Relaxed point defects in W3O8Zn3 (R-3m)

Each is one defect in a periodic cell, named by the atoms that it adds and removes. Nearby atoms may have rearranged, and its site needn't be the most stable one. Unless it was free, the lattice is the bulk crystal's, which may come from another functional.

Zn in place of one O atom (O47W18Zn19, charge -5, atomic moments summing to 0.9 μB), loosely relaxed in r2SCAN:
84
Lattice="-8.643 -4.9901 0 -8.643 4.9901 0 -2.881 -1.6634 -10.784" pbc="T T T"
Zn -11.571 -6.607 -10.766
Zn -8.69 -1.652 -10.781
Zn -11.508 -0.016 -9.951
Zn -5.746 -0.013 -10.001
Zn -8.721 -4.947 -9.901
O -5.767 -3.31 -9.702
O -8.652 1.642 -9.706
O -11.469 -3.357 -9.579
O -14.407 -3.186 -9.458
O -8.624 -3.126 -9.355
O -18.893 -0.944 -9.355
O -15.762 -0.883 -9.4
O -13.096 -0.91 -9.441
O -9.942 -0.882 -9.362
O -7.323 -0.89 -9.406
O -4.225 -0.922 -9.353
O -11.543 1.797 -9.39
W -16.04 -2.631 -8.232
W -12.828 -2.581 -8.191
W -6.976 -2.579 -8.192
W -14.394 0.232 -8.224
W -8.627 0.203 -8.191
W -9.897 2.334 -8.199
W -13.142 2.377 -8.191
W -11.496 -4.775 -8.04
W -10.255 -2.627 -8.043
O -14.43 -1.656 -7.295
O -8.529 -1.563 -7.12
O -11.554 3.179 -7.122
O -13.04 -4.117 -6.776
O -17.255 -1.905 -6.821
O -11.609 -1.62 -6.783
O -15.627 0.924 -6.81
O -13.044 0.873 -6.774
O -7.275 0.877 -6.775
O -5.737 -1.779 -6.738
O -9.973 0.861 -6.745
Zn -9.635 -4.408 -6.461
Zn -5.815 -0.034 -5.783
Zn -11.526 0.06 -5.788
Zn -11.547 -3.308 -5.561
Zn -16.505 -0.456 -5.443
Zn -8.59 1.597 -5.389
Zn -14.32 1.651 -5.378
Zn -8.693 -2.569 -5.303
Zn -2.122 -1.162 -5.308
Zn -14.472 -1.614 -4.978
O -12.888 -2.535 -4.133
O -9.98 2.472 -4.058
O -7.137 -2.566 -4.042
O -10.259 -2.512 -4.004
O -4.467 -2.499 -3.989
O -8.701 0.128 -4.004
O -2.951 0.17 -4.012
O -14.386 0.203 -3.911
O -7.351 2.376 -3.924
O -5.832 0.02 -3.76
O -11.58 0.054 -3.759
O -8.659 -4.975 -3.442
W -11.6 -1.848 -2.664
W -4.199 0.998 -2.664
W -10.347 -4.002 -2.601
W -5.821 -1.842 -2.626
W -7.496 0.921 -2.59
W -9.948 0.964 -2.64
W -13.198 1.051 -2.578
W -8.695 3.106 -2.56
W -7.043 -3.993 -2.543
O -10.268 -0.755 -1.468
O -12.888 -0.703 -1.459
O -4.509 -0.692 -1.46
O -5.834 1.53 -1.459
O -8.734 -3.404 -1.391
O -7.142 -0.753 -1.401
O -16.012 -0.736 -1.353
O -1.392 -0.709 -1.393
O -11.55 1.553 -1.42
O -11.633 -3.264 -1.152
O -5.795 -3.226 -1.072
O -8.733 1.638 -1.098
Zn -14.425 -1.654 -0.842
Zn -2.96 -1.62 -0.837
Zn -8.716 -1.615 -0.716
Zn -11.562 0.019 -0.027

W in place of one Zn atom (O48W19Zn17, charge +2, atomic moments summing to 1.8 μB), loosely relaxed in r2SCAN:
84
Lattice="-8.643 -4.9901 0 -8.643 4.9901 0 -2.881 -1.6634 -10.784" pbc="T T T"
Zn -11.528 -6.645 -10.779
Zn -14.42 -1.664 -10.783
Zn -8.661 -1.657 -10.78
Zn -8.655 -4.983 -9.996
Zn -11.538 0.001 -9.998
Zn -5.779 0.007 -9.995
O -11.536 -3.297 -9.633
O -5.792 -3.331 -9.633
O -8.635 1.659 -9.633
O -10.224 -5.888 -9.334
O -14.411 -3.172 -9.319
O -8.659 -3.177 -9.31
O -15.734 -0.899 -9.314
O -13.108 -0.896 -9.323
O -9.964 -0.893 -9.32
O -7.342 -0.902 -9.321
O -4.211 -0.891 -9.323
O -11.533 1.808 -9.321
W -11.538 -4.734 -8.161
W -4.549 -2.612 -8.168
W -9.88 2.376 -8.162
W -16.033 -2.599 -8.135
W -12.791 -2.584 -8.131
W -10.281 -2.584 -8.134
W -7.037 -2.602 -8.133
W -14.426 0.215 -8.131
W -8.647 0.215 -8.13
O -2.892 -1.655 -7.066
O -14.416 -1.657 -7.014
O -8.654 -1.657 -7.015
O -12.875 -4.097 -6.705
O -10.198 -4.096 -6.705
O -7.149 -4.115 -6.723
O -17.301 -1.776 -6.704
O -5.768 -1.775 -6.706
O -11.536 -1.732 -6.72
O -13.073 0.901 -6.708
O -9.997 0.901 -6.705
O -7.28 0.876 -6.723
Zn -8.667 -4.992 -5.82
Zn -11.537 0.024 -5.818
Zn -5.763 -0.004 -5.819
Zn -11.536 -3.276 -5.403
Zn -5.809 -3.344 -5.404
Zn -8.613 1.647 -5.401
W -2.887 -1.65 -5.106
Zn -14.412 -1.658 -4.999
Zn -8.647 -1.657 -4.999
O -12.9 -2.565 -4.073
O -10.163 -2.562 -4.078
O -7.108 -2.516 -4.076
O -14.385 0.108 -4.077
O -8.679 0.108 -4.076
O -7.31 2.476 -4.076
O -4.305 -2.475 -3.98
O -2.889 -0.018 -3.971
O -10.113 2.513 -3.979
O -8.658 -4.984 -3.772
O -11.534 0.016 -3.771
O -5.764 0.003 -3.772
W -7.014 -4.039 -2.671
W -11.529 -1.881 -2.676
W -7.403 0.951 -2.675
W -10.26 -4.043 -2.639
W -5.77 -1.854 -2.645
W -13.149 0.939 -2.641
W -9.916 0.936 -2.639
W -4.162 0.94 -2.636
W -8.645 3.136 -2.645
O -8.636 -3.446 -1.511
O -12.856 -0.774 -1.512
O -10.205 -0.776 -1.517
O -15.96 -0.748 -1.506
O -7.104 -0.749 -1.505
O -4.463 -0.749 -1.454
O -1.312 -0.745 -1.454
O -11.533 1.517 -1.458
O -5.785 1.547 -1.514
O -11.533 -3.306 -1.167
O -5.778 -3.321 -1.167
O -8.64 1.666 -1.169
Zn -14.413 -1.654 -0.78
Zn -8.649 -1.656 -0.779
Zn -2.885 -1.654 -0.787

W in place of one Zn atom (O48W19Zn17, charge +4), loosely relaxed in r2SCAN:
84
Lattice="-8.643 -4.9901 0 -8.643 4.9901 0 -2.881 -1.6634 -10.784" pbc="T T T"
Zn -8.647 -1.663 -10.763
Zn -2.903 -1.665 -10.768
Zn -14.415 -1.646 -10.765
Zn -8.66 -4.987 -10.003
Zn -11.535 0.003 -10.004
Zn -5.775 0.008 -10.004
O -11.535 -3.314 -9.62
O -5.778 -3.322 -9.615
O -8.649 1.669 -9.62
O -10.231 -5.894 -9.335
O -14.415 -3.17 -9.315
O -8.659 -3.182 -9.303
O -15.738 -0.897 -9.306
O -13.099 -0.896 -9.31
O -9.964 -0.899 -9.318
O -7.336 -0.895 -9.309
O -4.212 -0.893 -9.311
O -11.534 1.807 -9.308
W -11.537 -4.754 -8.143
W -16.035 -2.597 -8.129
W -12.79 -2.585 -8.13
W -10.279 -2.588 -8.128
W -7.036 -2.6 -8.127
W -4.532 -2.604 -8.138
W -14.425 0.217 -8.13
W -8.647 0.216 -8.133
W -9.898 2.387 -8.141
O -14.415 -1.657 -7.015
O -8.654 -1.654 -7.015
O -2.891 -1.655 -7.027
O -12.88 -4.099 -6.708
O -10.196 -4.098 -6.704
O -7.149 -4.116 -6.726
O -17.3 -1.773 -6.704
O -5.772 -1.772 -6.704
O -11.536 -1.738 -6.725
O -13.07 0.893 -6.708
O -10.001 0.895 -6.71
O -7.281 0.875 -6.73
Zn -8.66 -4.99 -5.84
Zn -11.536 0.006 -5.839
Zn -5.771 0 -5.839
Zn -11.538 -3.267 -5.409
Zn -5.812 -3.349 -5.414
Zn -8.604 1.637 -5.412
W -2.887 -1.654 -5.055
Zn -14.412 -1.657 -5.019
Zn -8.647 -1.66 -5.019
O -12.908 -2.548 -4.05
O -10.155 -2.548 -4.056
O -7.114 -2.51 -4.06
O -14.385 0.101 -4.058
O -8.674 0.097 -4.054
O -7.299 2.479 -4.057
O -4.263 -2.448 -3.921
O -2.895 -0.069 -3.927
O -10.161 2.537 -3.929
O -8.66 -4.987 -3.786
O -11.532 0.016 -3.79
O -5.764 0.003 -3.789
W -10.256 -4.048 -2.665
W -7.022 -4.041 -2.686
W -11.528 -1.868 -2.68
W -5.774 -1.845 -2.659
W -13.138 0.932 -2.66
W -9.924 0.93 -2.661
W -7.394 0.948 -2.683
W -4.169 0.939 -2.66
W -8.647 3.142 -2.663
O -8.644 -3.433 -1.555
O -15.949 -0.758 -1.553
O -12.858 -0.772 -1.535
O -10.2 -0.771 -1.539
O -7.111 -0.751 -1.538
O -4.47 -0.742 -1.458
O -1.307 -0.74 -1.46
O -11.531 1.512 -1.462
O -5.779 1.553 -1.543
O -11.533 -3.306 -1.192
O -5.78 -3.324 -1.193
O -8.64 1.666 -1.193
Zn -14.411 -1.652 -0.764
Zn -8.648 -1.655 -0.763
Zn -2.886 -1.652 -0.773

W in place of one Zn atom (O48W19Zn17, charge -2), loosely relaxed in r2SCAN:
84
Lattice="-8.643 -4.9901 0 -8.643 4.9901 0 -2.881 -1.6634 -10.784" pbc="T T T"
Zn -8.609 -1.723 -10.775
Zn -14.429 -1.627 -10.755
Zn -11.544 3.301 -10.753
Zn -17.299 -0.013 -10.087
Zn -11.515 -0.014 -9.952
Zn -5.764 -0.002 -9.952
O -11.521 -3.334 -9.627
O -8.642 1.659 -9.628
O -14.412 1.656 -9.521
O -14.402 -3.164 -9.325
O -8.645 -3.229 -9.301
O -18.843 -0.911 -9.316
O -15.774 -0.89 -9.274
O -13.076 -0.898 -9.267
O -9.942 -0.925 -9.308
O -7.317 -0.916 -9.285
O -4.217 -0.899 -9.256
O -11.528 1.788 -9.281
W -11.526 -4.774 -8.122
W -16.034 -2.603 -8.125
W -12.768 -2.604 -8.122
W -10.267 -2.63 -8.126
W -8.631 0.219 -8.121
W -9.901 2.367 -8.124
W -7.06 -2.596 -8.019
W -14.415 0.162 -8.018
W -13.122 2.397 -8.016
O -14.402 -1.718 -6.967
O -8.686 -1.647 -6.975
O -11.484 3.341 -6.978
O -5.77 -1.476 -6.775
O -16.026 0.72 -6.773
O -12.792 0.716 -6.783
O -12.865 -4.09 -6.695
O -10.208 -4.121 -6.685
O -17.308 -1.801 -6.7
O -11.498 -1.804 -6.692
O -9.958 0.867 -6.689
O -7.305 0.907 -6.685
W -14.408 1.652 -5.88
Zn -11.369 -0.099 -5.757
Zn -17.448 -0.105 -5.75
Zn -5.764 0.169 -5.745
Zn -11.53 -3.34 -5.361
Zn -8.637 1.651 -5.363
Zn -8.679 -1.644 -4.959
Zn -11.491 3.341 -4.96
Zn -14.402 -1.667 -4.945
O -7.065 -2.572 -4.37
O -4.463 -2.569 -4.367
O -14.404 0.181 -4.292
O -12.879 -2.544 -4.066
O -10.176 -2.548 -4.064
O -9.986 2.441 -4.074
O -7.286 2.451 -4.065
O -8.642 0.089 -4.036
O -2.881 0.088 -4.041
O -8.691 -5.017 -3.775
O -11.48 -0.022 -3.78
O -5.762 0.037 -3.774
W -7.077 -4.021 -2.768
W -5.767 -1.919 -2.807
W -13.091 0.966 -2.772
W -10.257 -4.06 -2.616
W -11.52 -1.888 -2.63
W -9.914 0.942 -2.619
W -7.377 0.948 -2.625
W -4.139 0.947 -2.626
W -8.648 3.097 -2.631
O -10.189 -0.771 -1.455
O -7.047 -0.785 -1.492
O -4.446 -0.798 -1.514
O -15.96 -0.745 -1.512
O -12.848 -0.737 -1.502
O -8.642 -3.519 -1.386
O -11.529 1.499 -1.398
O -5.756 1.512 -1.408
O -9.985 4.207 -1.44
O -5.762 -3.328 -1.298
O -11.529 -3.33 -1.126
O -8.64 1.66 -1.125
Zn -8.61 -1.683 -0.81
Zn -14.403 -1.631 -0.809
Zn -2.913 -1.679 -0.704

W in place of one Zn atom (O48W19Zn17, charge -4), loosely relaxed in r2SCAN:
84
Lattice="-8.643 -4.9901 0 -8.643 4.9901 0 -2.881 -1.6634 -10.784" pbc="T T T"
W -11.532 3.314 -10.263
Zn -11.522 -0.261 -10.062
Zn -17.073 0.118 -10.061
Zn -5.981 0.123 -10.064
O -11.527 -3.257 -9.651
O -14.464 1.624 -9.654
O -8.582 1.619 -9.652
O -8.671 -3.146 -9.354
O -15.699 -0.954 -9.356
O -13.136 -0.912 -9.354
O -7.353 -0.947 -9.356
O -14.376 -3.149 -9.345
O -9.91 -0.902 -9.344
O -18.581 -0.751 -9.302
O -4.475 -0.747 -9.296
O -11.525 1.478 -9.293
W -11.525 -4.869 -8.237
W -13.075 2.426 -8.24
W -9.975 2.427 -8.238
W -16.021 -2.653 -8.126
W -7.028 -2.653 -8.129
W -12.742 -2.578 -8.119
W -10.301 -2.576 -8.126
W -14.451 0.221 -8.128
W -8.597 0.229 -8.118
O -14.407 -1.666 -6.993
O -8.64 -1.669 -6.992
O -11.52 3.324 -7.008
O -12.861 -4.158 -6.768
O -10.167 -4.16 -6.784
O -5.73 -1.761 -6.775
O -17.325 -1.742 -6.785
O -13.029 0.899 -6.775
O -10.027 0.914 -6.769
O -11.514 -1.787 -6.598
O -15.759 0.877 -6.61
O -7.3 0.896 -6.595
Zn -11.525 0.016 -5.869
Zn -5.745 -0.018 -5.869
Zn -17.302 -0.013 -5.839
Zn -11.492 -3.411 -5.426
Zn -14.38 1.676 -5.428
Zn -8.696 1.728 -5.426
Zn -8.634 -1.691 -4.98
Zn -14.42 -1.644 -4.984
Zn -2.852 -1.647 -4.999
O -12.875 -2.562 -4.14
O -10.151 -2.592 -4.09
O -7.112 -2.568 -4.083
O -14.425 0.112 -4.08
O -8.654 0.108 -4.136
O -2.83 0.093 -4.055
O -13.033 2.454 -4.137
O -9.978 2.486 -4.059
O -7.316 2.482 -4.088
O -11.518 0.009 -3.806
O -5.753 -0.002 -3.805
O -17.289 -0.009 -3.731
W -11.521 -1.898 -2.706
W -5.748 -1.902 -2.694
W -9.873 0.943 -2.684
W -7.404 0.948 -2.702
W -13.163 0.962 -2.694
W -4.119 0.956 -2.687
W -10.192 -4.081 -2.572
W -15.728 0.898 -2.575
W -8.63 3.178 -2.575
O -12.83 -0.768 -1.502
O -10.191 -0.761 -1.506
O -7.083 -0.751 -1.5
O -4.442 -0.76 -1.503
O -11.519 1.523 -1.505
O -5.757 1.53 -1.51
O -11.551 -3.296 -1.186
O -8.629 1.619 -1.181
O -14.368 1.683 -1.183
O -9.904 4.254 -1.175
O -8.642 -3.553 -1.135
O -16.033 -0.732 -1.149
Zn -14.391 -1.662 -0.814
Zn -8.635 -1.664 -0.814
Zn -2.895 -1.672 -0.81
Zn -11.52 -0.01 -0.021
Zn -5.767 0.001 -0.021

W in place of one Zn atom (O48W19Zn17, charge +3, atomic moments summing to 0.9 μB), loosely relaxed in r2SCAN:
84
Lattice="-8.643 -4.9901 0 -8.643 4.9901 0 -2.881 -1.6634 -10.784" pbc="T T T"
Zn -14.419 -1.658 -10.778
Zn -8.661 -1.664 -10.769
Zn -2.889 -1.661 -10.776
Zn -8.657 -4.986 -10
Zn -11.535 0.001 -9.997
Zn -5.781 0.01 -9.999
O -11.535 -3.299 -9.623
O -5.791 -3.329 -9.623
O -8.638 1.662 -9.635
O -10.232 -5.883 -9.34
O -14.409 -3.169 -9.313
O -8.662 -3.184 -9.294
O -15.731 -0.896 -9.314
O -13.105 -0.895 -9.312
O -9.966 -0.901 -9.314
O -7.34 -0.903 -9.315
O -4.212 -0.89 -9.326
O -11.539 1.808 -9.315
W -11.539 -4.74 -8.156
W -4.541 -2.607 -8.16
W -9.882 2.379 -8.161
W -16.04 -2.601 -8.134
W -12.791 -2.585 -8.127
W -10.284 -2.586 -8.123
W -7.039 -2.599 -8.129
W -14.427 0.216 -8.13
W -8.646 0.222 -8.133
O -2.892 -1.655 -7.068
O -14.416 -1.656 -7.014
O -8.655 -1.655 -7.012
O -12.875 -4.1 -6.708
O -10.2 -4.104 -6.706
O -7.147 -4.116 -6.721
O -17.305 -1.774 -6.709
O -5.769 -1.774 -6.716
O -11.537 -1.74 -6.711
O -13.064 0.897 -6.722
O -10.004 0.901 -6.713
O -7.281 0.876 -6.72
Zn -8.661 -4.997 -5.828
Zn -11.531 0.016 -5.826
Zn -5.769 -0.004 -5.824
Zn -11.538 -3.282 -5.396
Zn -5.797 -3.34 -5.405
Zn -8.619 1.651 -5.405
W -2.894 -1.645 -5.112
Zn -14.421 -1.661 -5.007
Zn -8.642 -1.65 -5.004
O -10.155 -2.559 -4.053
O -7.11 -2.511 -4.064
O -14.383 0.105 -4.068
O -8.675 0.109 -4.082
O -7.307 2.475 -4.08
O -12.91 -2.561 -4.048
O -4.294 -2.46 -3.958
O -10.098 2.51 -4.01
O -2.892 -0.069 -3.9
O -8.652 -4.982 -3.775
O -11.533 0.012 -3.776
O -5.769 0.006 -3.77
W -7.012 -4.041 -2.678
W -11.53 -1.873 -2.675
W -13.141 0.938 -2.654
W -9.911 0.946 -2.652
W -7.414 0.957 -2.675
W -8.649 3.128 -2.652
W -10.249 -4.051 -2.649
W -5.771 -1.849 -2.648
W -4.169 0.937 -2.642
O -8.639 -3.427 -1.543
O -12.865 -0.775 -1.528
O -10.208 -0.776 -1.526
O -7.095 -0.751 -1.508
O -15.966 -0.739 -1.511
O -4.457 -0.749 -1.458
O -1.315 -0.737 -1.458
O -11.538 1.516 -1.468
O -5.774 1.547 -1.522
O -11.529 -3.306 -1.179
O -5.774 -3.322 -1.179
O -8.646 1.669 -1.169
Zn -14.424 -1.652 -0.778
Zn -2.88 -1.66 -0.778
Zn -8.646 -1.645 -0.771

W in place of one Zn atom (O48W19Zn17, charge +1, atomic moments summing to 2.7 μB), loosely relaxed in r2SCAN:
84
Lattice="-8.643 -4.9901 0 -8.643 4.9901 0 -2.881 -1.6634 -10.784" pbc="T T T"
Zn -14.424 -1.671 -10.783
Zn -8.666 -1.653 -10.781
Zn -8.648 -4.98 -9.996
Zn -11.54 -0.006 -9.997
Zn -5.783 0.008 -9.997
O -11.535 -3.286 -9.633
O -5.803 -3.337 -9.632
O -8.625 1.653 -9.634
O -10.217 -5.885 -9.344
O -14.408 -3.176 -9.308
O -8.663 -3.176 -9.307
O -15.736 -0.905 -9.309
O -13.112 -0.895 -9.32
O -9.963 -0.889 -9.312
O -7.342 -0.905 -9.318
O -4.212 -0.89 -9.338
O -11.532 1.805 -9.336
W -11.536 -4.735 -8.17
W -4.546 -2.611 -8.176
W -9.88 2.377 -8.172
W -16.029 -2.606 -8.131
W -12.789 -2.577 -8.128
W -10.282 -2.577 -8.131
W -7.043 -2.606 -8.13
W -14.433 0.213 -8.129
W -8.638 0.215 -8.128
O -2.892 -1.656 -7.117
O -14.416 -1.657 -7.01
O -8.653 -1.655 -7.01
O -12.877 -4.103 -6.719
O -10.191 -4.101 -6.72
O -7.147 -4.113 -6.714
O -17.303 -1.767 -6.719
O -5.765 -1.769 -6.719
O -11.535 -1.737 -6.71
O -13.067 0.9 -6.721
O -10.003 0.901 -6.718
O -7.282 0.878 -6.711
Zn -8.671 -4.994 -5.798
Zn -11.534 0.03 -5.804
Zn -5.753 -0.007 -5.801
Zn -11.531 -3.305 -5.399
Zn -5.79 -3.333 -5.402
Zn -8.636 1.666 -5.399
W -2.89 -1.655 -5.164
Zn -14.407 -1.655 -4.982
Zn -8.646 -1.655 -4.982
O -12.89 -2.568 -4.089
O -10.169 -2.565 -4.087
O -7.103 -2.52 -4.086
O -14.387 0.117 -4.086
O -8.679 0.119 -4.09
O -7.315 2.474 -4.086
O -4.341 -2.494 -4.007
O -2.89 0.023 -4.003
O -10.079 2.495 -4.005
O -8.653 -4.983 -3.762
O -11.533 0.01 -3.765
O -5.771 0.007 -3.764
W -7.015 -4.037 -2.665
W -11.533 -1.882 -2.671
W -7.409 0.952 -2.669
W -10.272 -4.043 -2.634
W -5.768 -1.865 -2.639
W -13.152 0.946 -2.636
W -9.91 0.943 -2.634
W -4.151 0.945 -2.635
W -8.65 3.123 -2.637
O -8.642 -3.449 -1.494
O -15.963 -0.752 -1.493
O -12.85 -0.765 -1.486
O -10.216 -0.767 -1.49
O -7.097 -0.748 -1.485
O -5.783 1.536 -1.493
O -4.464 -0.749 -1.446
O -1.315 -0.748 -1.443
O -11.533 1.519 -1.449
O -11.535 -3.302 -1.156
O -5.779 -3.325 -1.155
O -8.639 1.661 -1.155
Zn -14.411 -1.657 -0.789
Zn -8.651 -1.653 -0.788
Zn -2.888 -1.654 -0.79
Zn -8.64 -4.977 -0.005

W in place of one Zn atom (O48W19Zn17, charge -1, atomic moments summing to 0.9 μB), loosely relaxed in r2SCAN:
84
Lattice="-8.643 -4.9901 0 -8.643 4.9901 0 -2.881 -1.6634 -10.784" pbc="T T T"
Zn -8.61 -1.719 -10.772
Zn -14.426 -1.619 -10.76
Zn -11.544 3.309 -10.761
Zn -17.297 -0.009 -10.082
Zn -11.52 -0.01 -9.942
Zn -5.764 0 -9.941
O -11.523 -3.334 -9.625
O -8.641 1.663 -9.627
O -14.411 1.653 -9.523
O -14.405 -3.165 -9.305
O -8.651 -3.227 -9.296
O -18.849 -0.908 -9.318
O -15.763 -0.895 -9.291
O -13.083 -0.906 -9.279
O -9.94 -0.922 -9.308
O -7.323 -0.912 -9.288
O -4.207 -0.901 -9.27
O -11.518 1.793 -9.281
W -11.53 -4.776 -8.121
W -16.043 -2.598 -8.123
W -12.765 -2.606 -8.118
W -10.268 -2.625 -8.126
W -8.633 0.217 -8.124
W -9.894 2.374 -8.124
W -7.059 -2.596 -8.021
W -14.413 0.162 -8.018
W -13.119 2.397 -8.019
O -14.404 -1.717 -6.963
O -8.687 -1.644 -6.979
O -11.483 3.342 -6.976
O -5.768 -1.475 -6.781
O -16.026 0.72 -6.774
O -12.79 0.716 -6.783
O -12.865 -4.086 -6.694
O -10.208 -4.12 -6.692
O -17.31 -1.798 -6.693
O -11.497 -1.804 -6.689
O -9.96 0.872 -6.697
O -7.305 0.911 -6.693
W -14.408 1.654 -5.884
Zn -11.369 -0.095 -5.754
Zn -5.766 0.163 -5.753
Zn -17.447 -0.097 -5.745
Zn -11.529 -3.335 -5.359
Zn -8.643 1.658 -5.361
Zn -8.678 -1.647 -4.971
Zn -11.497 3.336 -4.964
Zn -14.4 -1.673 -4.947
O -7.07 -2.571 -4.366
O -4.463 -2.573 -4.354
O -14.407 0.174 -4.294
O -10.165 -2.555 -4.045
O -12.88 -2.544 -4.042
O -8.636 0.092 -4.048
O -2.887 0.089 -4.049
O -9.999 2.437 -4.046
O -7.284 2.449 -4.046
O -8.698 -5.019 -3.77
O -11.469 -0.03 -3.773
O -5.763 0.04 -3.778
W -7.06 -4.026 -2.774
W -5.768 -1.91 -2.804
W -13.103 0.953 -2.772
W -10.281 -4.064 -2.617
W -11.517 -1.891 -2.619
W -9.884 0.932 -2.615
W -7.384 0.938 -2.624
W -4.136 0.931 -2.621
W -8.645 3.101 -2.62
O -15.968 -0.751 -1.503
O -7.047 -0.779 -1.489
O -4.449 -0.796 -1.506
O -12.834 -0.746 -1.49
O -11.514 1.511 -1.455
O -8.653 -3.505 -1.446
O -10.19 -0.776 -1.448
O -5.758 1.525 -1.445
O -9.988 4.202 -1.442
O -5.766 -3.325 -1.295
O -11.531 -3.339 -1.119
O -8.632 1.656 -1.119
Zn -8.605 -1.686 -0.798
Zn -14.403 -1.629 -0.802
Zn -11.559 3.305 -0.698

W in place of one Zn atom (O48W19Zn17, charge -3, atomic moments summing to 0.9 μB), loosely relaxed in r2SCAN:
84
Lattice="-8.643 -4.9901 0 -8.643 4.9901 0 -2.881 -1.6634 -10.784" pbc="T T T"
W -11.541 3.311 -10.279
Zn -17.072 0.118 -10.063
Zn -11.526 -0.264 -10.044
Zn -5.985 0.123 -10.045
O -11.524 -3.258 -9.647
O -14.462 1.625 -9.649
O -8.58 1.625 -9.649
O -14.373 -3.149 -9.333
O -8.676 -3.149 -9.344
O -15.703 -0.956 -9.343
O -13.14 -0.913 -9.342
O -9.91 -0.901 -9.335
O -7.356 -0.95 -9.345
O -18.593 -0.757 -9.322
O -4.467 -0.745 -9.302
O -11.519 1.484 -9.301
W -13.075 2.426 -8.251
W -9.97 2.427 -8.251
W -11.523 -4.864 -8.249
W -16.022 -2.654 -8.12
W -7.029 -2.658 -8.126
W -12.737 -2.574 -8.113
W -10.306 -2.574 -8.119
W -14.456 0.224 -8.124
W -8.594 0.23 -8.115
O -14.405 -1.668 -6.985
O -8.642 -1.667 -6.988
O -11.516 3.327 -7.026
O -12.855 -4.157 -6.771
O -10.172 -4.16 -6.785
O -5.727 -1.759 -6.79
O -17.328 -1.748 -6.785
O -13.026 0.901 -6.79
O -10.022 0.918 -6.773
O -11.513 -1.787 -6.592
O -15.759 0.878 -6.606
O -7.3 0.895 -6.592
Zn -11.523 0.024 -5.878
Zn -5.739 -0.02 -5.877
Zn -17.303 -0.015 -5.849
Zn -11.49 -3.411 -5.427
Zn -14.381 1.674 -5.43
Zn -8.693 1.725 -5.429
Zn -8.622 -1.676 -4.99
Zn -14.399 -1.641 -4.985
Zn -11.505 3.335 -5.022
O -4.387 -2.531 -4.181
O -12.857 -2.566 -4.103
O -10.137 -2.591 -4.069
O -7.118 -2.566 -4.074
O -14.426 0.106 -4.066
O -8.648 0.12 -4.1
O -2.834 0.086 -4.051
O -9.981 2.485 -4.052
O -7.308 2.492 -4.063
O -11.5 0.004 -3.8
O -5.745 0.014 -3.799
O -8.672 -5.007 -3.691
W -11.511 -1.885 -2.687
W -5.725 -1.899 -2.706
W -9.889 0.946 -2.673
W -7.387 0.946 -2.686
W -4.121 0.938 -2.674
W -13.142 0.981 -2.702
W -10.255 -4.058 -2.582
W -7.08 -4.085 -2.585
W -8.639 3.121 -2.583
O -12.825 -0.776 -1.513
O -10.179 -0.769 -1.524
O -7.086 -0.746 -1.516
O -4.443 -0.734 -1.48
O -11.492 1.507 -1.475
O -5.756 1.542 -1.524
O -9.927 4.244 -1.274
O -8.685 -3.544 -1.202
O -11.564 -3.293 -1.17
O -16.046 -0.767 -1.222
O -8.632 1.609 -1.169
O -14.356 1.69 -1.189
Zn -8.619 -1.66 -0.796
Zn -2.912 -1.681 -0.791
Zn -14.382 -1.648 -0.796
Zn -11.528 -0.018 -0.003
Zn -5.777 -0.005 -0.005

W in place of one O atom (O47W19Zn18, charge +2), loosely relaxed in r2SCAN:
84
Lattice="-8.643 -4.9901 0 -8.643 4.9901 0 -2.881 -1.6634 -10.784" pbc="T T T"
Zn -8.574 -1.598 -10.773
Zn -11.555 3.186 -10.769
Zn -9.951 -4.363 -10.663
Zn -14.656 -1.532 -10.719
Zn -11.462 -0.043 -10.009
Zn -5.725 -0.006 -9.961
O -11.471 -3.383 -9.646
O -8.605 1.589 -9.586
O -14.286 1.658 -9.614
O -8.657 -3.246 -9.423
O -18.827 -0.915 -9.396
W -16.395 -0.289 -9.359
O -4.182 -0.956 -9.258
O -14.345 -3.248 -9.177
O -7.266 -0.953 -9.216
O -12.917 -0.95 -9.153
O -9.915 -0.92 -9.229
O -11.471 1.75 -9.234
W -15.996 -2.413 -8.191
W -11.473 -4.825 -8.087
W -12.731 -2.675 -8.092
W -10.227 -2.667 -8.093
W -7.01 -2.707 -8.123
W -14.345 0.051 -8.14
W -8.605 0.169 -8.076
W -13.119 2.364 -8.098
W -9.842 2.384 -8.107
O -14.341 -1.701 -6.974
O -8.613 -1.736 -7.006
O -11.482 3.308 -6.996
O -5.758 -1.784 -6.793
O -10.003 0.833 -6.798
O -12.838 -4.175 -6.676
O -10.124 -4.154 -6.653
O -11.471 -1.802 -6.697
O -7.253 0.679 -6.743
O -12.907 0.944 -6.721
O -17.248 -1.821 -6.641
O -15.651 0.847 -6.63
Zn -5.734 -0.051 -5.77
Zn -17.222 -0.024 -5.784
Zn -11.487 -0.045 -5.787
Zn -11.475 -3.366 -5.366
Zn -8.541 1.6 -5.42
Zn -14.339 1.65 -5.392
Zn -8.621 -1.691 -4.969
Zn -11.47 3.325 -4.954
Zn -14.369 -1.687 -4.939
O -12.845 -2.574 -4.074
O -7.088 -2.543 -4.094
O -4.393 -2.523 -4.095
O -14.391 0.08 -4.079
O -8.63 0.097 -4.087
O -9.938 2.425 -4.113
O -10.154 -2.536 -4.046
O -2.839 0.087 -4.018
O -7.245 2.416 -4.05
O -11.521 -0.001 -3.792
O -17.269 0.003 -3.746
O -5.745 -0.006 -3.746
W -5.743 -1.884 -2.664
W -15.633 0.939 -2.67
W -13.137 0.944 -2.69
W -9.9 0.954 -2.677
W -8.62 3.102 -2.672
W -10.254 -4.028 -2.613
W -11.539 -1.872 -2.645
W -7.388 0.924 -2.639
W -4.111 0.936 -2.635
O -12.916 -0.769 -1.576
O -11.523 1.625 -1.642
O -15.958 -0.767 -1.495
O -4.435 -0.757 -1.461
O -5.767 1.507 -1.452
O -9.93 4.235 -1.463
O -8.564 -3.423 -1.366
O -7.072 -0.823 -1.379
O -10.431 -0.614 -1.356
O -8.656 1.674 -1.161
O -11.536 -3.31 -1.125
O -14.354 1.654 -1.142
Zn -8.867 -1.505 -1.028
Zn -14.407 -1.659 -0.76
Zn -11.513 3.332 -0.78
